Relaxed structures: Cmcm ZrGe2(010) on P-3m1 ZrS2(0001)

5 cells of ZrGe2(010) on 6 of ZrS2(0001), with [001] along [11-20]; the film is strained by +0.3% and −2.2% in the plane and +0.9% along its normal. The learned potential PET-MAD placed the film on the substrate, for up to three pairs of terminations. DFT then relaxed up to 6 Å on each side of the interface, with the rest of the substrate held and the rest of the film rigid, and the same atoms of each slab alone.

The interface (40 Ge, 48 S and 44 Zr atoms), relaxed in r2SCAN+rVV10:
132
Lattice="3.6779 0 0 0 19.1108 0 0 0 50.4" pbc="T T F"
S 1.838 1.054 7.404
S 3.677 4.239 7.404
S 1.838 7.425 7.404
S 3.677 10.61 7.404
S 1.838 13.795 7.404
S 3.677 16.98 7.404
Zr 1.835 3.173 8.843
Zr 3.674 6.358 8.843
Zr 1.835 9.543 8.843
Zr 3.674 12.728 8.843
Zr 1.835 15.913 8.843
Zr 3.674 19.098 8.843
S 0 2.119 10.277
S 1.839 5.305 10.277
S 0 8.49 10.277
S 1.839 11.675 10.277
S 0 14.86 10.277
S 1.839 18.045 10.277
S 1.839 1.062 13.199
S 0 4.247 13.199
S 1.839 7.432 13.199
S 0 10.617 13.199
S 1.839 13.802 13.199
S 0 16.987 13.199
Zr 0 0 14.639
Zr 1.839 3.185 14.639
Zr 0 6.37 14.639
Zr 1.839 9.555 14.639
Zr 0 12.741 14.639
Zr 1.839 15.926 14.639
S 0 2.123 16.08
S 1.839 5.309 16.08
S 0 8.494 16.08
S 1.839 11.679 16.08
S 0 14.864 16.08
S 1.839 18.049 16.08
S 1.839 1.062 19.055
S 0 4.247 19.055
S 1.839 7.432 19.055
S 0 10.617 19.055
S 1.839 13.802 19.055
S 0 16.987 19.055
Zr 0 0 20.496
Zr 1.839 3.185 20.496
Zr 0 6.37 20.496
Zr 1.839 9.555 20.496
Zr 0 12.741 20.496
Zr 1.839 15.926 20.496
S 0 2.123 21.937
S 1.839 5.309 21.937
S 0 8.494 21.937
S 1.839 11.679 21.937
S 0 14.864 21.937
S 1.839 18.049 21.937
S 1.839 13.789 24.744
S 0 16.954 24.691
S 1.839 1.063 24.879
S 0 10.634 24.928
S 0 4.087 24.995
S 1.839 7.486 24.967
Zr 1.839 15.899 26.149
Zr 0 18.986 26.142
Zr 3.678 6.262 26.183
Zr 0 12.898 26.262
Zr 1.839 9.729 26.401
Zr 1.839 3.068 26.547
S 1.839 5.341 27.796
S 1.839 11.858 27.798
S 0 15.044 27.784
S 1.839 18.004 27.767
S 0 1.828 27.886
S 0 8.445 27.908
Zr 1.839 0.978 29.647
Zr 1.839 16.096 29.749
Zr 1.839 8.517 29.961
Zr 1.839 4.674 30.277
Zr 1.839 12.298 30.325
Ge 0 18.069 30.475
Ge 0 6.605 30.611
Ge 0 10.388 30.625
Ge 0 14.25 30.629
Ge 0 2.756 30.73
Ge 1.839 18.047 32.248
Ge 1.839 6.598 32.437
Ge 1.839 2.745 32.529
Ge 1.839 10.387 32.465
Ge 1.839 14.257 32.473
Zr 0 0.823 33.187
Zr 0 4.669 33.216
Zr 0 8.492 33.244
Zr 0 12.321 33.23
Zr 0 16.179 33.186
Ge 1.839 0.851 35.419
Ge 0 2.763 35.398
Ge 1.839 4.673 35.419
Ge 0 6.585 35.398
Ge 1.839 8.495 35.419
Ge 0 10.407 35.398
Ge 1.839 12.318 35.419
Ge 0 14.229 35.398
Ge 1.839 16.14 35.419
Ge 0 18.051 35.398
Zr 1.839 2.762 37.601
Zr 1.839 6.585 37.601
Zr 1.839 10.407 37.601
Zr 1.839 14.229 37.601
Zr 1.839 18.051 37.601
Ge 0 0.851 38.342
Ge 0 4.673 38.342
Ge 0 8.495 38.342
Ge 0 12.318 38.342
Ge 0 16.14 38.342
Ge 1.839 0.845 40.19
Ge 1.839 4.668 40.19
Ge 1.839 8.49 40.19
Ge 1.839 12.312 40.19
Ge 1.839 16.134 40.19
Zr 0 2.757 40.715
Zr 0 6.579 40.715
Zr 0 10.401 40.715
Zr 0 14.224 40.715
Zr 0 18.046 40.715
Ge 0.003 0.855 42.994
Ge 0.003 4.677 42.994
Ge 0.003 8.499 42.994
Ge 0.003 12.321 42.994
Ge 0.003 16.143 42.994
Ge 1.84 2.761 43.053
Ge 1.84 6.583 43.053
Ge 1.84 10.405 43.053
Ge 1.84 14.227 43.053
Ge 1.84 18.049 43.053

The strained slab of Cmcm ZrGe2(010) alone (40 Ge and 20 Zr atoms), relaxed in r2SCAN+rVV10:
60
Lattice="3.6779 0 0 0 19.1108 0 0 0 25.92" pbc="T T F"
Ge 0.004 2.755 6.459
Ge 0.004 6.578 6.46
Ge 0.004 10.4 6.459
Ge 0.004 14.222 6.459
Ge 0.004 18.044 6.459
Zr 1.843 0.845 6.572
Zr 1.843 4.667 6.572
Zr 1.843 8.489 6.572
Zr 1.843 12.311 6.572
Zr 1.843 16.133 6.572
Ge 1.843 2.756 8.635
Ge 1.843 6.578 8.635
Ge 1.843 10.4 8.635
Ge 1.843 14.222 8.635
Ge 1.843 18.044 8.635
Zr 0.004 0.845 9.489
Zr 0.004 4.667 9.489
Zr 0.004 8.489 9.489
Zr 0.004 12.311 9.489
Zr 0.004 16.134 9.489
Ge 1.843 0.845 11.697
Ge 0.003 2.756 11.676
Ge 1.843 4.667 11.697
Ge 0.003 6.578 11.676
Ge 1.843 8.489 11.697
Ge 0.003 10.401 11.676
Ge 1.843 12.311 11.697
Ge 0.003 14.223 11.676
Ge 1.843 16.134 11.697
Ge 0.003 18.045 11.676
Zr 1.842 2.756 13.88
Zr 1.842 6.578 13.88
Zr 1.842 10.4 13.88
Zr 1.842 14.223 13.88
Zr 1.842 18.045 13.88
Ge 0.003 0.845 14.62
Ge 0.003 4.667 14.62
Ge 0.003 8.489 14.62
Ge 0.003 12.311 14.62
Ge 0.003 16.134 14.62
Ge 1.843 0.839 16.468
Ge 1.843 4.661 16.468
Ge 1.843 8.483 16.468
Ge 1.843 12.306 16.468
Ge 1.843 16.128 16.468
Zr 0.004 2.751 16.993
Zr 0.004 6.573 16.993
Zr 0.004 10.395 16.993
Zr 0.004 14.217 16.993
Zr 0.004 18.04 16.993
Ge 0.006 0.849 19.272
Ge 1.843 2.755 19.331
Ge 0.006 4.671 19.272
Ge 1.843 6.577 19.331
Ge 0.006 8.493 19.272
Ge 1.843 10.399 19.331
Ge 0.006 12.315 19.272
Ge 1.843 14.221 19.331
Ge 0.006 16.137 19.272
Ge 1.843 18.043 19.331

The interface (40 Ge, 48 S and 44 Zr atoms), relaxed in r2SCAN+rVV10:
132
Lattice="3.6779 0 0 0 19.1108 0 0 0 50.4" pbc="T T F"
S 1.838 1.054 7.136
S 3.677 4.239 7.136
S 1.838 7.425 7.136
S 3.677 10.61 7.136
S 1.838 13.795 7.136
S 3.677 16.98 7.136
Zr 1.835 3.173 8.574
Zr 3.674 6.358 8.574
Zr 1.835 9.543 8.574
Zr 3.674 12.728 8.574
Zr 1.835 15.913 8.574
Zr 3.674 19.098 8.574
S 0 2.119 10.008
S 1.839 5.305 10.008
S 0 8.49 10.008
S 1.839 11.675 10.008
S 0 14.86 10.008
S 1.839 18.045 10.008
S 1.839 1.062 12.93
S 0 4.247 12.93
S 1.839 7.432 12.93
S 0 10.617 12.93
S 1.839 13.802 12.93
S 0 16.987 12.93
Zr 0 0 14.37
Zr 1.839 3.185 14.37
Zr 0 6.37 14.37
Zr 1.839 9.555 14.37
Zr 0 12.741 14.37
Zr 1.839 15.926 14.37
S 0 2.123 15.811
S 1.839 5.309 15.811
S 0 8.494 15.811
S 1.839 11.679 15.811
S 0 14.864 15.811
S 1.839 18.049 15.811
S 1.839 1.062 18.786
S 0 4.247 18.786
S 1.839 7.432 18.786
S 0 10.617 18.786
S 1.839 13.802 18.786
S 0 16.987 18.786
Zr 0 0 20.227
Zr 1.839 3.185 20.227
Zr 0 6.37 20.227
Zr 1.839 9.555 20.227
Zr 0 12.741 20.227
Zr 1.839 15.926 20.227
S 0 2.123 21.668
S 1.839 5.309 21.668
S 0 8.494 21.668
S 1.839 11.679 21.668
S 0 14.864 21.668
S 1.839 18.049 21.668
S 1.863 7.418 24.474
S 0.025 10.734 24.543
S 0.024 4.135 24.646
S 0.023 16.994 24.582
S 1.863 1.075 24.655
S 1.864 13.715 24.755
Zr 0.025 6.35 25.875
Zr 1.864 9.61 25.853
Zr 1.863 15.942 25.995
Zr 0.025 19.106 26.036
Zr 1.863 3.184 26.137
Zr 0.026 12.742 26.217
S 0.026 8.481 27.317
S 1.863 5.464 27.513
S 0.021 2.089 27.618
S 1.866 11.474 27.645
S 0.02 14.993 27.577
S 1.867 18.046 27.584
Ge 0.055 8.525 29.702
Ge 0.057 0.894 29.926
Ge 0.057 16.11 29.871
Ge 0.059 12.379 30.041
Ge 0.059 4.675 30.092
Zr 1.894 18.056 30.39
Zr 1.895 6.589 30.478
Zr 1.895 10.46 30.482
Zr 1.899 2.761 30.599
Zr 1.898 14.274 30.616
Ge 1.897 0.854 32.696
Ge 1.898 4.707 32.74
Ge 0.058 6.62 32.702
Ge 1.897 8.518 32.663
Ge 0.058 10.416 32.706
Ge 1.897 12.324 32.735
Ge 1.897 16.17 32.703
Ge 0.058 18.064 32.665
Ge 0.058 2.789 32.76
Ge 0.058 14.241 32.759
Zr 0.058 0.871 34.929
Zr 0.058 4.694 34.929
Zr 0.058 8.516 34.929
Zr 0.058 12.338 34.929
Zr 0.058 16.16 34.929
Ge 1.897 2.782 35.67
Ge 1.897 6.604 35.67
Ge 1.897 10.427 35.67
Ge 1.897 14.249 35.67
Ge 1.897 18.071 35.67
Ge 0.058 2.783 37.434
Ge 0.058 6.605 37.434
Ge 0.058 10.427 37.434
Ge 0.058 14.249 37.434
Ge 0.058 18.071 37.434
Zr 1.898 0.871 38.175
Zr 1.898 4.694 38.175
Zr 1.898 8.516 38.175
Zr 1.898 12.338 38.175
Zr 1.898 16.16 38.175
Ge 0.06 0.872 40.394
Ge 1.898 2.782 40.354
Ge 0.06 4.694 40.394
Ge 1.898 6.604 40.354
Ge 0.06 8.516 40.394
Ge 1.898 10.427 40.354
Ge 0.06 12.338 40.394
Ge 1.898 14.249 40.354
Ge 0.06 16.16 40.394
Ge 1.898 18.071 40.354
Zr 0.056 2.781 42.537
Zr 0.056 6.604 42.537
Zr 0.056 10.426 42.537
Zr 0.056 14.248 42.537
Zr 0.056 18.07 42.537
Ge 1.896 0.87 43.28
Ge 1.896 4.692 43.28
Ge 1.896 8.514 43.28
Ge 1.896 12.336 43.28
Ge 1.896 16.158 43.28

The strained slab of Cmcm ZrGe2(010) alone (40 Ge and 20 Zr atoms), relaxed in r2SCAN+rVV10:
60
Lattice="3.6779 0 0 0 19.1108 0 0 0 26.88" pbc="T T F"
Ge 0.065 0.875 6.869
Ge 0.065 4.697 6.869
Ge 0.065 8.519 6.869
Ge 0.065 12.341 6.869
Ge 0.065 16.163 6.869
Zr 1.904 2.785 7.491
Zr 1.904 6.608 7.491
Zr 1.904 10.43 7.491
Zr 1.904 14.252 7.491
Zr 1.904 18.075 7.491
Ge 1.904 0.875 9.684
Ge 0.065 2.786 9.69
Ge 1.904 4.697 9.685
Ge 0.065 6.608 9.69
Ge 1.904 8.519 9.685
Ge 0.065 10.43 9.69
Ge 1.904 12.341 9.685
Ge 0.065 14.252 9.69
Ge 1.904 16.163 9.685
Ge 0.065 18.075 9.69
Zr 0.065 0.875 11.892
Zr 0.065 4.697 11.892
Zr 0.065 8.519 11.892
Zr 0.065 12.341 11.892
Zr 0.065 16.163 11.892
Ge 1.903 2.786 12.633
Ge 1.903 6.608 12.633
Ge 1.903 10.43 12.633
Ge 1.903 14.252 12.633
Ge 1.903 18.074 12.633
Ge 0.065 2.786 14.397
Ge 0.065 6.608 14.397
Ge 0.065 10.43 14.397
Ge 0.065 14.252 14.397
Ge 0.065 18.075 14.397
Zr 1.904 0.875 15.138
Zr 1.904 4.697 15.138
Zr 1.904 8.519 15.138
Zr 1.904 12.341 15.138
Zr 1.904 16.163 15.138
Ge 1.904 2.786 17.317
Ge 1.904 6.608 17.317
Ge 1.904 10.43 17.317
Ge 1.904 14.252 17.317
Ge 1.904 18.074 17.317
Ge 0.067 0.875 17.357
Ge 0.067 4.697 17.357
Ge 0.067 8.519 17.357
Ge 0.067 12.341 17.357
Ge 0.067 16.164 17.357
Zr 0.062 2.785 19.5
Zr 0.062 6.607 19.5
Zr 0.062 10.429 19.5
Zr 0.062 14.251 19.5
Zr 0.062 18.073 19.5
Ge 1.902 0.873 20.243
Ge 1.902 4.695 20.243
Ge 1.902 8.517 20.243
Ge 1.902 12.339 20.243
Ge 1.902 16.161 20.243

The interface (40 Ge, 48 S and 44 Zr atoms), relaxed in r2SCAN+rVV10:
132
Lattice="3.6779 0 0 0 19.1108 0 0 0 50.4" pbc="T T F"
S 1.838 1.054 7.094
S 3.677 4.239 7.094
S 1.838 7.425 7.094
S 3.677 10.61 7.094
S 1.838 13.795 7.094
S 3.677 16.98 7.094
Zr 1.835 3.173 8.533
Zr 3.674 6.358 8.533
Zr 1.835 9.543 8.533
Zr 3.674 12.728 8.533
Zr 1.835 15.913 8.533
Zr 3.674 19.098 8.533
S 0 2.119 9.966
S 1.839 5.305 9.966
S 0 8.49 9.966
S 1.839 11.675 9.966
S 0 14.86 9.966
S 1.839 18.045 9.966
S 1.839 1.062 12.888
S 0 4.247 12.888
S 1.839 7.432 12.888
S 0 10.617 12.888
S 1.839 13.802 12.888
S 0 16.987 12.888
Zr 0 0 14.329
Zr 1.839 3.185 14.329
Zr 0 6.37 14.329
Zr 1.839 9.555 14.329
Zr 0 12.741 14.329
Zr 1.839 15.926 14.329
S 0 2.123 15.77
S 1.839 5.309 15.77
S 0 8.494 15.77
S 1.839 11.679 15.77
S 0 14.864 15.77
S 1.839 18.049 15.77
S 1.839 1.062 18.745
S 0 4.247 18.745
S 1.839 7.432 18.745
S 0 10.617 18.745
S 1.839 13.802 18.745
S 0 16.987 18.745
Zr 0 0 20.186
Zr 1.839 3.185 20.186
Zr 0 6.37 20.186
Zr 1.839 9.555 20.186
Zr 0 12.741 20.186
Zr 1.839 15.926 20.186
S 0 2.123 21.626
S 1.839 5.309 21.626
S 0 8.494 21.626
S 1.839 11.679 21.626
S 0 14.864 21.626
S 1.839 18.049 21.626
S 1.84 1.058 24.56
S 0 4.258 24.567
S 1.839 7.435 24.599
S 0.001 10.616 24.607
S 1.84 13.793 24.604
S 0.001 16.974 24.582
Zr 3.677 0.001 26.005
Zr 1.839 3.181 25.989
Zr 0 6.371 26.03
Zr 1.839 9.559 26.049
Zr 1.839 15.922 26.026
Zr 0.001 12.739 26.051
S 0 2.128 27.442
S 1.839 5.288 27.465
S 0.001 8.489 27.484
S 1.839 11.679 27.498
S 0.001 14.873 27.487
S 1.84 18.064 27.45
Ge 0.03 10.515 30.554
Ge 0.029 18.172 30.573
Ge 0.03 6.723 30.727
Ge 0.032 2.901 30.806
Ge 1.869 4.797 30.823
Ge 1.869 16.24 30.85
Ge 1.868 0.998 30.864
Ge 1.869 8.608 30.912
Ge 1.869 12.469 30.864
Ge 0.031 14.346 30.878
Zr 1.87 10.539 33.107
Zr 1.869 18.177 33.103
Zr 1.87 2.888 33.177
Zr 1.87 6.708 33.161
Zr 1.87 14.358 33.208
Ge 0.031 0.969 33.664
Ge 0.031 4.801 33.664
Ge 0.031 8.63 33.662
Ge 0.031 12.439 33.664
Ge 0.031 16.278 33.658
Ge 1.869 0.978 35.516
Ge 1.869 4.8 35.516
Ge 1.869 8.622 35.516
Ge 1.869 12.444 35.516
Ge 1.869 16.266 35.516
Zr 0.031 2.889 36.256
Zr 0.031 6.711 36.256
Zr 0.031 10.533 36.256
Zr 0.031 14.355 36.256
Zr 0.031 18.177 36.256
Ge 0.031 0.978 38.439
Ge 0.031 4.8 38.439
Ge 0.031 8.622 38.439
Ge 0.031 12.444 38.439
Ge 0.031 16.266 38.439
Ge 1.87 2.889 38.46
Ge 1.87 6.711 38.46
Ge 1.87 10.533 38.46
Ge 1.87 14.355 38.46
Ge 1.87 18.177 38.46
Zr 1.869 0.974 40.612
Zr 1.869 4.796 40.612
Zr 1.869 8.619 40.612
Zr 1.869 12.441 40.612
Zr 1.869 16.263 40.612
Ge 0.029 2.886 41.432
Ge 0.029 6.709 41.432
Ge 0.029 10.531 41.432
Ge 0.029 14.353 41.432
Ge 0.029 18.175 41.432
Zr 0.027 0.975 43.451
Ge 1.868 2.885 43.546
Zr 0.027 4.797 43.451
Ge 1.868 6.707 43.546
Zr 0.027 8.619 43.451
Ge 1.868 10.529 43.546
Zr 0.027 12.441 43.451
Ge 1.868 14.351 43.546
Zr 0.027 16.264 43.451
Ge 1.868 18.173 43.546

The strained slab of Cmcm ZrGe2(010) alone (40 Ge and 20 Zr atoms), relaxed in r2SCAN+rVV10:
60
Lattice="3.6779 0 0 0 19.1108 0 0 0 25.92" pbc="T T F"
Ge 0.036 2.893 6.489
Ge 0.036 6.715 6.489
Ge 0.036 10.537 6.489
Ge 0.036 14.36 6.489
Ge 0.036 18.182 6.489
Ge 1.875 0.982 6.661
Ge 1.875 4.804 6.661
Ge 1.875 8.626 6.661
Ge 1.875 12.448 6.661
Ge 1.875 16.271 6.661
Zr 1.875 2.893 8.938
Zr 1.875 6.715 8.938
Zr 1.875 10.537 8.938
Zr 1.875 14.359 8.938
Zr 1.875 18.181 8.938
Ge 0.036 0.982 9.445
Ge 0.036 4.804 9.445
Ge 0.036 8.626 9.445
Ge 0.036 12.448 9.445
Ge 0.036 16.27 9.445
Ge 1.874 0.982 11.301
Ge 1.874 4.804 11.301
Ge 1.874 8.626 11.301
Ge 1.874 12.448 11.301
Ge 1.874 16.27 11.301
Zr 0.036 2.893 12.042
Zr 0.036 6.715 12.042
Zr 0.036 10.537 12.042
Zr 0.036 14.359 12.042
Zr 0.036 18.181 12.042
Ge 0.036 0.982 14.224
Ge 1.875 2.893 14.245
Ge 0.036 4.804 14.224
Ge 1.875 6.715 14.245
Ge 0.036 8.626 14.224
Ge 1.875 10.537 14.245
Ge 0.036 12.448 14.224
Ge 1.875 14.359 14.245
Ge 0.036 16.27 14.224
Ge 1.875 18.181 14.245
Zr 1.874 0.978 16.398
Zr 1.874 4.801 16.398
Zr 1.874 8.623 16.398
Zr 1.874 12.445 16.398
Zr 1.874 16.267 16.398
Ge 0.034 2.891 17.218
Ge 0.034 6.713 17.218
Ge 0.034 10.535 17.218
Ge 0.034 14.357 17.218
Ge 0.034 18.179 17.218
Zr 0.032 0.979 19.236
Zr 0.032 4.801 19.236
Zr 0.032 8.623 19.236
Zr 0.032 12.445 19.236
Zr 0.032 16.268 19.236
Ge 1.873 2.889 19.331
Ge 1.873 6.711 19.331
Ge 1.873 10.533 19.331
Ge 1.873 14.355 19.331
Ge 1.873 18.177 19.331
